Relaxed surfaces of InNi4O8 (R-3m)

Miller indices refer to the conventional cell with roughly a = 5.7 Å, c = 14.9 Å. A slab's termination, or an adsorbate's site, needn't be the most stable one. Unless it was free, the lattice is the bulk crystal's, which may come from another functional.

A (01-12) slab (4 In, 16 Ni and 32 O atoms, net moment 0.5 μB), relaxed in r2SCAN with the first 23 atoms held:
52
Lattice="5.6618 0 0 0 6.1062 0 0 0 29.4616" pbc="T T F"
In 0 1.282 11.585
Ni 0 4.335 11.585
Ni 2.831 4.335 11.585
O 1.385 2.938 11.814
O 4.277 2.938 11.814
O 0 4.25 13.436
O 2.831 4.248 13.604
Ni 1.415 3.022 13.678
Ni 4.246 3.022 13.678
O 0 1.796 13.752
O 2.831 1.794 13.92
O 1.446 3.106 15.542
O 4.216 3.106 15.542
Ni 0 1.709 15.771
Ni 2.831 1.709 15.771
In 2.831 4.762 15.771
O 1.446 0.312 16
O 4.216 0.312 16
O 2.831 1.624 17.622
O 0 1.622 17.79
Ni 1.415 0.396 17.864
Ni 4.246 0.396 17.864
O 2.831 5.277 17.938
O 1.564 2.158 7.123
O 4.098 2.158 7.123
Ni 2.831 0.875 7.415
Ni 0 1.091 7.467
In 2.831 3.79 7.526
O 1.51 5.633 7.605
O 4.152 5.633 7.605
O 0 0.79 9.419
O 2.831 0.766 9.404
Ni 1.421 5.666 9.496
Ni 4.241 5.666 9.496
O 2.831 4.43 9.589
O 0 4.425 9.708
O 1.366 5.714 11.363
O 4.296 5.714 11.363
O 0 5.284 17.998
O 1.336 0.376 19.731
O 4.326 0.376 19.731
O 1.303 3.849 19.941
O 4.359 3.849 19.941
Ni 0 5.143 19.877
Ni 2.831 5.101 19.906
In 0 2.076 20.098
O 0 5.1 21.722
O 2.831 5.094 21.757
Ni 1.439 3.891 21.99
Ni 4.223 3.891 21.99
O 0 2.678 22.119
O 2.831 2.819 22.346
